Relaxed structures from a DFT study of these cases:
- an O vacancy near the interface of amorphous SiO2 on amorphous InGaZnO4 (model 2)
- an O vacancy with added H near the interface of amorphous SiO2 on amorphous InGaZnO4 (model 2)

They can include metastable forms and reference structures, such as a clean host or a free molecule. Learned potentials proposed many of the starting structures, and made any amorphous part.

A periodic cell (Ga20HIn20O149Si35Zn20, charge +3), relaxed in r2SCAN:
245
Lattice="11 0 0 0 11 0 0 0 26.7144" pbc="T T T"
In 10.961 8.973 0.014
O 6.99 1.406 0.088
In 8.393 5.777 0.091
O 3.489 9.043 0.162
O 7.295 3.886 0.553
Zn 10.727 3.526 0.665
O 6.698 6.882 0.748
O 9.606 10.508 0.841
Zn 5.819 0.137 0.854
O 6.709 9.45 0.897
Ga 2.505 10.507 1.087
Zn 2.65 7.548 1.235
O 9.712 7.807 1.294
Zn 2.378 2.558 1.699
O 3.935 6.216 1.696
O 4.17 0.107 1.755
O 1.379 9.206 1.807
O 1.069 4.101 2.046
O 9.77 2.478 2.101
O 9.084 5.332 2.098
Zn 10.494 0.62 2.191
O 1.491 0.892 2.189
In 8.43 9.217 2.22
Zn 10.715 6.563 2.334
In 7.951 3.454 2.599
In 5.703 6.651 2.578
O 3.484 3.283 3.045
O 1.481 6.859 2.953
In 2.797 5.228 3.171
O 6.637 2.041 3.358
O 7.447 7.659 3.447
Ga 4.574 10.287 3.406
O 9.024 10.823 3.473
O 6.782 5.088 3.647
Ga 1.617 8.615 3.615
In 0.049 3.449 3.744
O 3.532 8.787 3.679
O 6.386 10.222 3.703
Ga 8.511 6.017 3.822
Zn 4.849 2.407 4.012
Zn 1.923 0.791 4.135
O 3.842 0.636 4.448
Ga 7.407 0.678 4.355
O 9.203 4.112 4.439
O 4.447 6.273 4.422
O 10.044 6.832 4.421
O 0.922 10.043 4.599
O 0.463 1.81 4.92
Zn 10.154 0.119 5.094
O 1.576 4.687 5.1
Zn 6.884 8.706 5.07
Ga 5.788 5.194 5.306
Ga 3.719 7.738 5.423
O 1.793 7.826 5.544
O 8.655 1.319 5.602
O 4.668 3.69 5.628
O 5.045 9.03 5.93
In 0.29 6.347 6.018
Ga 2.859 3.749 6.12
O 8.267 9.573 6.126
O 6.172 0.981 6.185
O 6.683 6.742 6.152
In 4.298 0.085 6.448
In 9.031 3.219 6.375
O 7.107 4.252 6.418
O 2.694 1.915 6.528
Ga 1.09 9.498 6.465
O 0.009 10.976 6.928
O 3.96 6.736 7.042
Ga 0.911 1.572 7.052
Zn 6.108 2.722 7.12
O 9.622 5.329 7.11
Zn 7.837 0.35 7.228
Ga 7.809 5.798 7.306
O 2.711 9.888 7.258
Zn 5.581 7.785 7.439
O 10.77 2.936 7.541
O 10.848 8.354 7.47
Ga 9.018 8.815 7.581
O 2.774 4.208 7.916
O 7.98 2.209 8.143
O 1.068 6.173 8.204
Zn 0.018 4.572 8.448
Ga 2.973 6.018 8.38
O 8.205 7.352 8.4
O 4.496 0.581 8.549
Zn 3.37 2.425 8.572
O 8.268 10.055 8.806
O 1.674 1.505 8.893
O 5.323 3.129 8.908
O 7.385 5.074 9.103
O 5.383 8.643 9.075
In 3.568 9.704 9.144
Ga 0.639 7.854 9.213
O 2.557 7.757 9.625
Ga 8.656 2.695 9.761
Ga 5.734 4.707 9.766
O 4.214 5.756 9.839
Ga 8.806 6.158 9.829
O 0.457 9.663 10.042
In 5.6 1.348 10.121
Zn 9.66 10.411 10.081
Ga 0.59 1.535 10.239
O 9.703 4.309 10.215
O 9.834 1.359 10.287
O 10.313 7.16 10.283
In 6.978 8.839 10.328
O 3.765 2.451 10.87
O 3.43 10.553 11.033
O 7.369 2.195 11.058
O 7.848 6.943 11.219
Ga 3.686 7.114 11.161
O 6.063 10.631 11.229
H 3.17 1.817 11.321
O 8.607 9.621 11.602
O 5.707 4.554 11.728
In 1.559 10.031 11.751
O 1.217 1.269 11.901
Ga 3.849 4.024 11.886
O 5.332 7.879 11.866
Zn 10.171 4.689 12.107
O 3.1 5.685 12.287
In 9.621 7.908 12.323
O 2.736 8.266 12.373
In 7.476 0.286 12.553
Zn 7.045 3.329 12.667
In 4.402 9.694 12.723
In 6.627 6.396 12.821
O 10.805 6.29 12.858
Zn 1.455 7.072 13.241
O 0.314 9.068 13.317
O 3.04 3.353 13.392
O 8.27 4.664 13.376
O 6.113 1.917 13.492
O 10.47 3.434 13.661
O 2.386 10.623 13.748
O 8.953 0.76 13.779
In 1.182 2.12 13.763
O 8.148 7.492 13.869
O 5.694 10.539 14.098
O 5.275 6.188 14.44
In 3.349 5.1 14.451
Si 1.128 9.925 14.488
Si 9.265 4.056 14.61
Si 5.604 1.042 14.771
O 0.143 0.144 14.931
Si 9.501 0.026 15.087
O 2.096 6.568 15.149
O 8.953 9.516 15.219
O 4.13 1.458 15.288
O 8.29 3.042 15.394
Si 8.177 8.114 15.374
O 1.717 2.675 15.593
O 4.037 8.234 15.594
Si 5.31 7.235 15.734
O 9.858 5.041 15.755
O 6.609 8.157 15.804
O 1.488 9.022 15.759
O 6.595 1.195 16.045
Si 2.53 7.843 16.105
Si 3.183 2.429 16.159
O 3.945 3.968 16.208
O 9.168 0.796 16.452
Si 7.988 1.889 16.503
O 8.919 7.28 16.514
O 5.09 6.231 16.979
Si 9.414 5.864 17.105
Si 4.674 4.756 17.497
O 3.053 1.934 17.658
O 2.568 7.598 17.672
O 5.935 3.9 17.922
O 8.227 5.102 17.891
O 8.015 2.467 17.997
O 10.571 6.171 18.181
O 0.678 0.798 18.427
Si 7.429 3.863 18.555
O 3.608 4.847 18.669
Si 1.943 1.782 18.82
O 1.345 3.209 19.277
Si 2.569 7.949 19.265
O 9.819 9.782 19.274
O 2.99 9.477 19.542
Si 10.802 0.058 19.594
Si 10.841 6.564 19.749
O 1.109 7.556 19.8
O 2.841 1.109 19.985
O 3.627 7.039 20.054
O 7.408 3.889 20.158
Si 3.774 5.447 20.184
O 9.872 1.144 20.381
O 9.652 7.431 20.443
O 0.106 5.17 20.547
Si 9.241 8.991 20.619
Si 2.518 10.641 20.577
Si 1.226 4.001 20.689
O 5.252 5.213 20.709
O 0.92 10.525 20.651
O 7.648 9.046 20.974
O 2.636 4.722 21.059
Si 6.481 4.438 21.382
Si 9.336 0.589 21.817
O 0.938 2.87 21.811
O 7.714 0.539 21.915
O 9.771 9.979 21.854
O 3.135 10.569 22.04
O 5.846 3.223 22.237
Si 7.179 10.01 22.224
O 7.297 5.464 22.289
O 5.587 9.873 22.317
O 9.985 1.508 22.979
Si 4.369 10.626 23.052
Si 0.412 2.256 23.197
O 9.574 4.964 23.445
O 8.783 7.392 23.378
O 4.896 1.094 23.461
Si 8.222 5.871 23.543
Si 5.305 2.635 23.62
O 7.777 9.725 23.72
O 1.331 1.207 24.055
O 3.943 3.361 24.197
O 0.429 3.45 24.276
O 0.9 5.984 24.308
Si 8.822 8.666 24.372
O 3.859 9.924 24.409
Si 10.741 4.872 24.528
O 6.468 2.867 24.747
O 3.157 7.352 24.814
O 10.259 9.197 24.818
O 7.519 5.643 24.954
Si 2.023 6.356 25.406
Si 3.959 8.648 25.376
O 5.531 8.272 25.451
Si 1.161 1.284 25.67
Si 3.459 3.522 25.725
O 8.131 8.191 25.799
O 2.744 4.954 25.938
O 10.218 4.887 26.091
O 10.724 1.825 26.253
O 2.349 2.369 26.285
O 1.474 10.829 26.296
Si 6.377 2.904 26.362
Si 6.696 8.216 26.531
Zn 8.946 1.016 26.609
O 1.269 7.127 26.623
O 4.765 3.158 26.681

A periodic cell (Ga20HIn20O149Si35Zn20, charge +3), relaxed in r2SCAN:
245
Lattice="11 0 0 0 11 0 0 0 26.7144" pbc="T T T"
O 4.794 3.078 0.028
In 8.411 5.772 0.069
O 1.371 6.956 0.112
O 3.621 9.131 0.12
Zn 9.016 1.069 0.17
O 7.005 1.394 0.167
O 7.268 3.927 0.552
Zn 10.704 3.386 0.673
O 6.689 6.88 0.703
Zn 5.875 0.104 0.943
O 6.827 9.444 0.868
O 9.806 10.474 0.914
O 9.863 7.694 1.148
Ga 2.578 10.54 1.103
Zn 2.86 7.693 1.216
Zn 0.065 6.241 1.673
O 9.503 2.278 1.76
Zn 2.317 2.596 1.77
O 3.948 6.278 1.764
O 1.55 9.117 1.813
O 4.244 0.051 1.856
O 1.625 0.843 2.15
O 0.932 4.101 2.137
O 9.165 5.326 2.092
In 8.607 9.112 2.088
Zn 10.58 0.697 2.417
In 7.954 3.428 2.543
In 5.792 6.624 2.578
O 3.435 3.34 3.11
In 2.807 5.325 3.24
O 1.192 6.745 3.216
O 6.631 2.004 3.35
O 7.633 7.614 3.354
O 9.015 10.732 3.397
Ga 4.567 10.255 3.526
O 6.822 5.066 3.65
Ga 1.619 8.518 3.632
O 3.531 8.742 3.742
O 6.379 10.166 3.748
Ga 8.601 5.964 3.774
Zn 4.841 2.383 3.956
Ga 7.505 0.589 4.141
In 0.18 3.536 4.08
Zn 1.941 0.706 4.17
O 0.204 1.518 4.326
O 9.162 3.965 4.331
O 4.49 6.272 4.426
O 3.866 0.63 4.561
O 0.887 9.924 4.63
Zn 6.99 8.676 5.013
O 1.742 4.723 5.143
Zn 10.005 10.847 5.159
Ga 5.834 5.235 5.33
O 9.521 6.407 5.388
Ga 3.824 7.757 5.484
O 8.499 1.156 5.607
O 4.782 3.644 5.632
O 1.902 7.789 5.633
O 8.59 9.406 5.858
O 6.734 6.825 5.971
O 5.112 9.09 5.952
Ga 2.966 3.671 6.134
In 0.497 6.327 6.177
In 8.835 3.09 6.274
O 2.462 1.901 6.426
Ga 1.134 9.502 6.489
In 4.307 0.121 6.617
O 10.903 3.298 6.555
O 7.18 4.388 6.57
O 6.102 1.101 6.679
Ga 8.232 6.032 6.802
O 0.031 0.02 6.946
Ga 0.719 1.694 7.04
O 4.169 6.7 7.053
Zn 5.858 2.913 7.271
O 2.734 9.874 7.278
Zn 7.801 0.505 7.425
Zn 5.733 7.85 7.465
O 10.934 8.289 7.465
Ga 9.085 8.822 7.468
O 3.205 4.135 7.896
O 9.588 5.396 7.956
O 8.66 2.181 8.223
O 1.256 5.989 8.19
O 8.007 7.434 8.201
Zn 0.125 4.261 8.395
Ga 3.196 5.96 8.396
O 4.087 0.797 8.736
O 8.456 10.117 8.65
Zn 3.019 2.445 8.834
O 0.959 2.387 8.859
O 5.377 8.934 8.983
O 5.934 2.972 9.216
Ga 0.771 7.71 9.193
In 3.425 9.771 9.238
Ga 8.821 6.299 9.546
O 2.687 7.661 9.551
Ga 8.247 3.078 9.735
O 7.648 4.84 9.688
O 0.845 9.573 9.847
Zn 10.004 10.211 9.799
O 4.4 5.765 9.875
Ga 5.847 4.65 9.972
O 10.324 7.178 10.181
In 6.952 8.889 10.289
Ga 0.074 2.146 10.481
O 10.048 3.692 10.474
In 5.195 1.36 10.584
O 3.645 2.845 10.696
O 10.246 0.658 11.087
O 7.794 6.999 11.098
O 3.453 10.773 11.129
O 7.593 2.205 11.231
Ga 3.622 7.223 11.167
H 2.393 2.269 11.3
O 8.767 9.461 11.277
O 6.245 10.681 11.293
O 1.488 1.966 11.66
In 1.437 10.306 11.728
Ga 3.794 4.264 11.834
O 5.293 7.926 11.77
O 5.711 4.614 11.902
In 8.227 0.365 11.998
O 2.941 5.871 12.213
Zn 10.135 4.58 12.254
In 9.536 7.797 12.271
O 2.673 8.524 12.31
In 4.556 9.733 12.615
In 6.503 6.423 12.746
O 10.8 6.26 12.789
Zn 6.944 3.208 12.855
O 5.565 1.935 13.109
Zn 1.417 7.21 13.129
O 0.117 9.146 13.203
O 3.099 3.569 13.346
O 8.34 4.352 13.546
O 1.587 0.179 13.677
O 10.552 3.184 13.688
In 1.461 2.289 13.798
O 8.071 7.258 13.85
O 8.131 10.988 13.951
O 5.135 10.595 14.29
O 5.068 6.268 14.378
Si 5.2 1.177 14.511
Si 0.615 10.109 14.459
In 3.116 5.157 14.6
Si 9.381 3.744 14.712
O 10.487 0.019 15.143
O 3.713 1.635 15.073
O 1.942 6.766 15.066
Si 8.924 10.564 15.267
Si 8.041 7.703 15.432
O 8.585 2.621 15.539
O 3.912 8.399 15.495
O 9.02 8.966 15.525
O 1.817 3.382 15.562
Si 5.109 7.327 15.649
O 1.412 9.273 15.566
O 6.17 1.671 15.719
O 6.498 8.101 15.729
O 10.025 4.779 15.791
Si 2.39 8.072 15.977
Si 3.147 2.686 16.157
O 4.176 4.002 16.242
Si 7.602 1.704 16.462
O 8.445 6.609 16.531
O 8.254 0.237 16.563
O 4.74 6.419 16.937
Si 9.513 5.549 17.145
O 2.893 1.959 17.526
Si 4.842 4.901 17.466
O 2.363 7.841 17.55
O 6.366 4.539 17.668
O 7.489 2.248 17.971
O 10.597 6.323 18.071
O 8.851 4.497 18.172
O 0.602 0.859 18.395
Si 7.48 3.752 18.551
Si 1.883 1.823 18.766
O 3.958 4.617 18.761
O 1.335 3.257 19.248
Si 2.553 7.989 19.154
O 9.821 9.818 19.256
O 3.028 9.477 19.547
Si 10.786 0.096 19.584
Si 10.85 6.61 19.674
O 3.668 6.991 19.739
O 1.148 7.558 19.804
O 2.843 1.136 19.866
O 7.162 3.787 20.116
Si 3.84 5.454 20.164
O 9.866 1.172 20.395
O 9.665 7.463 20.39
O 0.068 5.2 20.463
Si 2.544 10.685 20.512
Si 9.259 9.017 20.595
O 0.944 10.574 20.605
Si 1.209 4.06 20.652
O 2.606 4.822 20.977
O 5.209 5.356 20.972
O 7.673 9.074 20.966
Si 6.426 4.407 21.422
Si 9.376 0.602 21.842
O 0.966 2.944 21.809
O 9.811 9.989 21.838
O 7.757 0.549 21.977
O 3.194 10.691 21.962
Si 7.218 10.013 22.235
O 5.798 3.186 22.276
O 7.435 5.312 22.263
O 5.625 9.875 22.31
O 10.065 1.517 22.982
Si 4.386 10.615 23.016
Si 0.488 2.273 23.195
O 8.805 7.344 23.331
O 9.686 4.954 23.491
Si 8.299 5.808 23.522
O 4.928 1.034 23.561
Si 5.319 2.586 23.67
O 7.831 9.678 23.714
O 1.416 1.201 24.029
O 3.957 3.306 24.251
O 0.534 3.444 24.308
Si 8.879 8.608 24.337
O 3.789 9.799 24.272
O 0.983 5.974 24.434
Si 10.827 4.848 24.591
O 6.487 2.836 24.784
O 10.337 9.092 24.771
O 7.575 5.591 24.926
O 3.227 7.274 24.981
Si 4.022 8.643 25.341
O 5.606 8.329 25.39
Si 2.113 6.252 25.546
Si 1.221 1.222 25.648
Si 3.499 3.42 25.784
O 8.185 8.135 25.771
O 2.802 4.85 26.053
O 10.802 1.765 26.209
O 10.289 4.864 26.16
O 2.399 2.276 26.324
O 1.544 10.749 26.261
Si 6.402 2.863 26.398
Si 6.748 8.225 26.493
In 0.053 9.026 26.684

A periodic cell (Ga20HIn20O149Si35Zn20, net moment 1 μB), relaxed in r2SCAN:
245
Lattice="11 0 0 0 11 0 0 0 26.7144" pbc="T T T"
O 6.981 1.458 0.146
In 8.41 5.804 0.095
In 10.989 9.034 0.051
Zn 9.018 1.157 0.226
O 3.52 9.053 0.151
O 7.243 3.964 0.525
Zn 10.721 3.514 0.612
O 6.71 6.921 0.735
O 6.792 9.497 0.896
Zn 5.893 0.186 0.987
O 9.74 10.541 0.978
Ga 2.537 10.523 1.1
Zn 2.654 7.566 1.239
O 9.72 7.793 1.262
Zn 2.346 2.553 1.726
O 3.951 6.241 1.677
O 4.218 0.063 1.785
O 9.528 2.405 1.776
O 1.428 9.181 1.804
O 1.014 4.077 2.009
O 1.611 0.851 2.149
O 9.072 5.328 2.091
In 8.489 9.225 2.249
Zn 10.7 6.562 2.347
Zn 10.555 0.732 2.437
In 7.886 3.444 2.57
In 5.711 6.67 2.581
O 1.48 6.842 2.94
O 3.526 3.327 2.965
In 2.832 5.247 3.177
O 6.595 2.004 3.346
O 7.46 7.65 3.446
Ga 4.551 10.273 3.453
O 8.937 10.816 3.525
O 6.74 5.074 3.638
Ga 1.619 8.604 3.629
O 3.526 8.763 3.688
O 6.352 10.196 3.745
In 0.057 3.624 3.798
Ga 8.479 5.993 3.827
Zn 4.814 2.401 4.016
Zn 1.909 0.841 4.247
O 0.154 1.649 4.249
Ga 7.361 0.666 4.396
O 9.131 4.081 4.393
O 4.428 6.264 4.41
O 10.053 6.76 4.405
O 3.845 0.637 4.482
O 0.905 10.029 4.613
Zn 10.084 0.102 5.139
O 1.544 4.658 5.077
Zn 6.872 8.688 5.098
Ga 5.723 5.152 5.321
Ga 3.713 7.724 5.438
O 1.794 7.805 5.534
O 8.612 1.336 5.632
O 4.57 3.648 5.601
O 5.017 9.024 5.951
Ga 2.766 3.634 6.129
In 0.263 6.359 6.07
O 6.64 6.738 6.13
O 8.288 9.575 6.095
O 6.157 0.976 6.237
O 2.365 1.815 6.297
In 8.995 3.241 6.374
O 7.03 4.237 6.42
In 4.284 0.085 6.501
Ga 1.082 9.498 6.458
O 10.973 10.985 6.935
O 3.962 6.689 7.028
O 9.54 5.333 7.113
Zn 7.836 0.387 7.267
Zn 6.129 2.694 7.251
Ga 7.721 5.803 7.331
O 2.676 9.901 7.27
Ga 0.873 1.506 7.398
O 10.851 3.026 7.373
O 10.861 8.324 7.427
Zn 5.553 7.769 7.474
Ga 9.044 8.842 7.56
O 2.807 4.122 7.901
O 8.049 2.274 8.132
O 1.059 6.105 8.181
Ga 2.974 5.955 8.362
O 8.182 7.418 8.369
Zn 10.874 4.578 8.506
O 4.402 0.636 8.586
Zn 3.366 2.494 8.819
O 8.382 10.142 8.774
O 5.42 3.081 9.009
O 5.416 8.75 9.046
O 1.643 1.514 9.083
O 7.272 5.193 9.103
Ga 0.659 7.824 9.204
In 3.535 9.71 9.169
O 2.57 7.728 9.56
Ga 8.618 2.702 9.803
O 4.186 5.75 9.816
Ga 8.736 6.21 9.819
Ga 5.684 4.66 9.922
O 0.524 9.595 9.993
Zn 9.853 10.585 9.989
O 9.982 1.524 10.2
O 9.588 4.366 10.224
O 10.323 7.114 10.244
In 7.065 8.978 10.243
In 5.325 1.339 10.383
Ga 0.714 1.985 10.55
O 3.679 2.585 10.823
H 1.184 3.596 10.992
O 7.378 2.159 11.108
Ga 3.66 7.07 11.125
O 3.47 10.56 11.067
O 7.871 7.133 11.184
O 6.097 10.616 11.309
O 8.75 9.758 11.509
Ga 2.831 3.844 11.713
In 1.554 10.069 11.737
O 5.916 4.731 11.775
O 5.253 7.849 11.872
O 0.93 1.082 12.109
Zn 10.089 4.683 12.143
O 2.944 5.631 12.225
In 9.647 7.971 12.253
O 2.671 8.226 12.312
In 7.644 0.392 12.435
Zn 6.936 3.375 12.68
In 6.641 6.454 12.746
In 4.397 9.642 12.744
O 10.733 6.294 12.866
Zn 1.438 6.985 13.167
O 0.28 9.062 13.303
O 6.205 1.833 13.514
O 2.665 3.355 13.463
O 8.265 4.652 13.457
O 10.419 3.372 13.705
O 8.143 7.554 13.836
O 2.413 10.506 13.813
O 8.966 0.698 13.889
In 1.039 2 13.933
O 5.599 10.461 14.193
In 3.477 5.063 14.286
O 5.302 6.193 14.429
Si 1.123 9.832 14.491
Si 9.234 4.008 14.647
Si 5.622 0.971 14.769
O 0.162 0.045 15.033
O 2.16 6.464 15.092
Si 9.518 10.956 15.175
O 4.169 1.517 15.254
Si 8.161 8.078 15.367
O 8.984 9.455 15.364
O 8.265 3.012 15.474
O 4.02 8.206 15.606
Si 5.306 7.225 15.72
O 1.427 8.878 15.749
O 1.672 2.466 15.774
O 9.891 4.953 15.804
O 6.598 8.151 15.815
O 6.594 1.109 16.076
Si 2.517 7.737 16.054
Si 3.2 2.404 16.172
O 3.912 3.975 16.175
O 9.185 0.764 16.527
Si 7.97 1.822 16.534
O 8.843 7.169 16.494
O 5.111 6.219 16.974
Si 9.415 5.802 17.108
Si 4.67 4.742 17.45
O 2.554 7.504 17.638
O 3.211 1.95 17.708
O 5.936 3.89 17.887
O 8.275 5.025 17.95
O 7.961 2.385 18.044
O 10.573 6.184 18.169
O 0.771 0.787 18.412
Si 7.412 3.807 18.556
O 3.64 4.833 18.662
Si 2.039 1.775 18.805
Si 2.584 7.921 19.203
O 1.415 3.193 19.264
O 9.875 9.78 19.252
O 3 9.46 19.454
Si 10.868 0.055 19.561
Si 10.864 6.556 19.73
O 1.139 7.539 19.792
O 2.897 1.084 19.996
O 3.658 7.047 20.017
O 7.378 3.848 20.162
Si 3.805 5.456 20.159
O 9.94 1.144 20.345
O 9.692 7.434 20.441
O 0.134 5.152 20.512
Si 2.565 10.6 20.536
Si 9.293 9 20.602
O 0.967 10.5 20.627
Si 1.269 3.995 20.666
O 5.272 5.243 20.72
O 2.663 4.745 21.042
O 7.7 9.064 20.956
Si 6.492 4.444 21.387
Si 9.397 0.604 21.786
O 0.993 2.865 21.786
O 9.825 9.992 21.829
O 7.773 0.555 21.873
O 3.194 10.467 21.986
O 5.846 3.246 22.249
Si 7.243 10.031 22.213
O 7.337 5.471 22.266
O 5.653 9.89 22.311
O 10.037 1.53 22.938
Si 4.402 10.611 23.027
Si 0.463 2.271 23.185
O 4.869 1.108 23.393
O 9.621 5.006 23.401
O 8.797 7.421 23.354
Si 8.259 5.892 23.525
Si 5.296 2.638 23.622
O 7.849 9.759 23.699
O 1.383 1.221 24.026
O 3.942 3.373 24.185
O 0.473 3.492 24.226
O 0.94 6.018 24.277
Si 8.867 8.682 24.373
O 3.888 9.92 24.38
Si 10.777 4.906 24.501
O 6.457 2.838 24.747
O 3.214 7.356 24.804
O 10.312 9.173 24.821
O 7.561 5.652 24.931
Si 2.052 6.384 25.395
O 5.579 8.327 25.445
Si 3.997 8.663 25.379
Si 1.206 1.271 25.655
Si 3.458 3.533 25.72
O 8.155 8.209 25.779
O 2.747 4.968 25.916
O 10.235 4.917 26.048
O 10.784 1.836 26.187
O 2.379 2.368 26.25
O 1.535 10.81 26.255
Si 6.369 2.921 26.37
Si 6.735 8.266 26.541
O 1.297 7.159 26.594
O 4.761 3.19 26.666

A periodic cell (Ga20HIn20O149Si35Zn20, charge +2, net moment 1 μB), relaxed in r2SCAN:
245
Lattice="11 0 0 0 11 0 0 0 26.7144" pbc="T T T"
In 10.985 9.033 0.017
In 8.399 5.832 0.079
O 3.476 9.085 0.057
Zn 9.024 1.176 0.222
O 6.992 1.479 0.204
Zn 10.732 3.534 0.599
O 7.234 3.986 0.565
O 6.643 6.918 0.703
Zn 5.863 0.172 0.92
O 6.761 9.486 0.89
O 9.73 10.546 0.968
Ga 2.534 10.509 1.069
Zn 2.67 7.576 1.185
O 9.724 7.799 1.246
Zn 2.374 2.549 1.689
O 3.932 6.255 1.696
O 4.214 0.037 1.781
O 9.577 2.423 1.831
O 1.458 9.158 1.808
O 1.04 4.077 2.004
O 1.608 0.848 2.13
O 9.084 5.349 2.088
In 8.481 9.23 2.206
Zn 10.715 6.576 2.318
Zn 10.565 0.709 2.417
In 7.9 3.461 2.568
In 5.71 6.67 2.569
O 3.499 3.299 3.011
O 1.466 6.825 2.984
In 2.819 5.234 3.165
O 6.622 2.035 3.395
O 7.459 7.666 3.424
Ga 4.564 10.272 3.453
O 8.977 10.797 3.526
O 6.761 5.092 3.642
Ga 1.653 8.585 3.627
In 0.048 3.571 3.749
O 3.555 8.753 3.716
Ga 8.493 6.019 3.808
O 6.364 10.213 3.765
Zn 4.826 2.394 4.024
Zn 1.929 0.783 4.158
Ga 7.42 0.66 4.349
O 0.213 1.63 4.309
O 9.157 4.074 4.397
O 4.436 6.244 4.429
O 10.043 6.787 4.427
O 3.838 0.63 4.492
O 0.938 9.998 4.633
O 1.54 4.617 5.09
Zn 6.895 8.701 5.085
Zn 10.12 0.103 5.157
Ga 5.751 5.158 5.316
Ga 3.745 7.703 5.462
O 8.61 1.311 5.646
O 4.603 3.64 5.635
O 1.831 7.782 5.576
In 0.293 6.337 6.039
O 5.03 9.023 5.97
Ga 2.787 3.628 6.137
O 6.685 6.76 6.114
O 8.292 9.583 6.12
O 6.128 0.975 6.315
In 9 3.221 6.369
O 7.057 4.254 6.422
In 4.264 0.082 6.518
O 2.486 1.803 6.479
Ga 1.123 9.479 6.476
O 0.018 10.974 6.962
O 9.605 5.312 7.072
O 4.022 6.677 7.082
Zn 6.093 2.722 7.204
Zn 7.814 0.373 7.27
Ga 7.816 5.84 7.264
O 2.7 9.884 7.332
Ga 0.904 1.491 7.445
O 10.835 2.971 7.39
Zn 5.612 7.791 7.468
O 10.894 8.335 7.459
Ga 9.087 8.863 7.565
O 2.793 4.127 7.911
O 8.023 2.273 8.161
O 1.067 6.112 8.182
Ga 2.971 5.947 8.378
O 8.263 7.413 8.364
Zn 10.943 4.542 8.477
O 4.387 0.613 8.652
Zn 3.345 2.437 8.758
O 8.418 10.142 8.799
O 5.321 3.085 8.997
O 7.346 5.21 9.018
O 5.491 8.755 9.053
O 1.6 1.612 9.188
Ga 0.684 7.812 9.22
In 3.584 9.648 9.213
O 2.603 7.682 9.588
Ga 5.754 4.732 9.703
Ga 8.605 2.709 9.825
Ga 8.781 6.228 9.824
O 4.124 5.628 9.887
O 0.603 9.591 10.019
Zn 9.929 10.548 9.969
O 9.607 4.383 10.158
In 5.527 1.27 10.275
O 10.364 7.114 10.294
In 7.119 8.971 10.287
O 9.887 1.47 10.386
Ga 0.596 2.142 10.607
O 7.324 2.202 11.1
O 3.778 2.465 11.071
O 3.527 10.498 11.114
Ga 3.606 7.009 11.196
O 7.889 7.113 11.207
O 6.225 10.607 11.35
O 8.845 9.744 11.528
H 3.178 1.895 11.593
O 5.909 4.707 11.568
O 5.241 7.788 11.842
In 1.595 10.065 11.787
Ga 4.129 4.109 11.905
Zn 10.466 4.667 11.951
O 1.192 1.202 12.084
In 7.886 0.499 12.345
O 2.99 5.503 12.342
In 9.67 7.957 12.321
O 2.635 8.155 12.342
In 6.666 6.459 12.805
In 4.457 9.574 12.781
O 10.755 6.266 12.896
Zn 6.584 3.376 13.13
Zn 1.435 6.984 13.311
O 0.3 9.098 13.397
O 6.462 1.522 13.593
O 10.179 3.531 13.634
O 4.671 3.662 13.597
O 7.912 4.792 13.579
O 9.415 0.766 13.74
O 2.513 10.411 13.816
In 0.507 1.945 13.871
O 8.15 7.655 13.884
O 5.571 10.255 14.34
O 5.313 6.457 14.447
In 3.568 5.142 14.454
O 2.142 2.963 14.638
Si 9.013 4.161 14.623
Si 1.23 9.818 14.56
Si 5.717 0.771 14.854
O 0.325 0.085 15.144
Si 9.648 0.029 15.164
O 2.204 6.51 15.169
O 4.295 1.422 15.305
O 8.931 9.621 15.333
O 8.114 3.043 15.392
Si 8.192 8.181 15.42
Si 3.185 2.468 15.782
O 9.74 5.005 15.803
Si 5.352 7.305 15.846
O 1.465 8.89 15.845
O 4.047 8.262 15.87
O 6.678 8.177 16.006
O 6.695 0.977 16.156
O 3.907 3.927 16.245
Si 2.541 7.747 16.208
O 9.31 0.965 16.411
Si 7.985 1.881 16.523
O 9.019 7.329 16.499
O 2.36 1.933 17.038
O 5.13 6.149 16.975
Si 9.361 5.887 17.132
Si 4.667 4.694 17.502
O 2.471 7.412 17.761
O 8.126 5.176 17.906
O 8.06 2.504 18.002
O 5.912 3.818 17.952
O 10.523 6.116 18.223
O 0.436 0.722 18.313
Si 1.727 1.713 18.498
Si 7.414 3.874 18.562
O 3.602 4.785 18.675
O 1.263 3.111 19.169
Si 2.515 7.833 19.334
O 9.81 9.67 19.311
O 2.848 0.991 19.423
O 2.973 9.358 19.548
Si 10.727 0.001 19.583
Si 10.801 6.474 19.796
O 1.054 7.484 19.899
O 3.564 6.929 20.142
O 7.419 3.89 20.166
Si 3.742 5.335 20.204
O 9.792 1.07 20.374
Si 2.554 10.697 20.366
O 0.081 5.049 20.534
O 9.612 7.331 20.503
Si 1.187 3.856 20.614
O 0.961 10.615 20.575
Si 9.233 8.903 20.667
O 5.211 5.108 20.751
O 2.599 4.551 21.017
O 7.642 8.981 21.005
Si 6.488 4.397 21.405
O 0.918 2.705 21.716
Si 9.317 0.527 21.833
O 3.257 10.89 21.789
O 7.697 0.481 21.918
O 9.792 9.923 21.864
Si 7.149 9.963 22.229
O 5.92 3.152 22.267
O 7.27 5.468 22.29
O 5.556 9.844 22.267
Si 4.345 10.659 22.949
O 9.976 1.455 22.974
Si 0.409 2.2 23.158
O 9.573 4.972 23.393
O 8.788 7.392 23.37
O 4.947 1.042 23.532
Si 8.221 5.872 23.53
Si 5.349 2.595 23.654
O 7.748 9.693 23.72
O 1.347 1.184 24.026
O 3.98 3.34 24.183
O 0.445 3.459 24.158
O 3.707 9.834 24.18
O 0.914 5.983 24.271
Si 8.82 8.662 24.375
Si 10.748 4.868 24.469
O 6.492 2.849 24.789
O 3.21 7.299 24.797
O 10.253 9.192 24.82
O 7.528 5.64 24.942
Si 3.941 8.672 25.276
Si 2.034 6.345 25.38
O 5.542 8.421 25.397
Si 1.181 1.263 25.647
Si 3.465 3.506 25.704
O 8.121 8.177 25.791
O 2.727 4.928 25.909
O 10.212 4.891 26.027
O 10.775 1.854 26.198
O 2.383 2.334 26.243
O 1.478 10.8 26.265
Si 6.371 2.936 26.403
Si 6.679 8.269 26.51
O 1.288 7.135 26.587
O 4.753 3.178 26.685
